Relaxed surfaces of CoMnTe (F-43m)

Miller indices refer to the conventional cell with roughly a = 5.9 Å. A slab's termination, or an adsorbate's site, needn't be the most stable one. Unless it was free, the lattice is the bulk crystal's, which may come from another functional.

A (210) slab (16 Co, 16 Mn and 16 Te atoms, net moment 68 μB), relaxed in r2SCAN:
48
Lattice="5.8451 0 0 0 13.07 0 0 0 24.736" pbc="T T F"
Co 1.53 11.051 7.256
Te 3.036 9.071 7.624
Te 0.06 2.593 7.679
Mn 3.005 2.601 7.924
Mn 0.115 9.237 7.853
Co 1.492 7.227 8.534
Co 4.356 0.725 8.564
Mn 5.755 5.111 9.023
Te 2.896 5.21 9.023
Mn 2.912 11.793 9.083
Te 5.818 11.826 9.058
Co 4.401 9.8 9.741
Co 1.439 3.252 9.796
Mn 5.784 1.336 10.42
Te 5.808 7.814 10.387
Mn 2.946 7.866 10.404
Te 2.877 1.294 10.474
Co 4.377 5.865 11.024
Co 1.423 12.42 11.087
Mn 2.903 3.936 11.712
Te 5.824 3.926 11.739
Te 2.898 10.466 11.686
Mn 5.821 10.463 11.673
Co 1.438 8.489 12.317
Co 4.36 1.967 12.419
Te 2.901 6.53 12.997
Mn 5.825 6.52 13.024
Mn 2.899 13.063 13.063
Te 5.821 13.06 13.05
Co 4.345 11.106 13.649
Co 1.454 4.591 13.712
Mn 0.024 2.59 14.332
Te 2.885 2.642 14.349
Mn 2.861 9.12 14.316
Te 5.799 9.162 14.262
Co 4.361 7.204 14.939
Co 1.478 0.656 14.994
Te 5.819 5.246 15.713
Mn 2.833 5.345 15.713
Te 2.895 11.7 15.678
Mn 5.834 11.733 15.653
Co 4.414 3.229 16.202
Co 1.434 9.731 16.172
Mn 0.082 7.855 16.812
Mn 3.037 1.219 16.883
Te 0.113 1.385 17.112
Te 2.983 7.863 17.057
Co 4.452 12.475 17.48
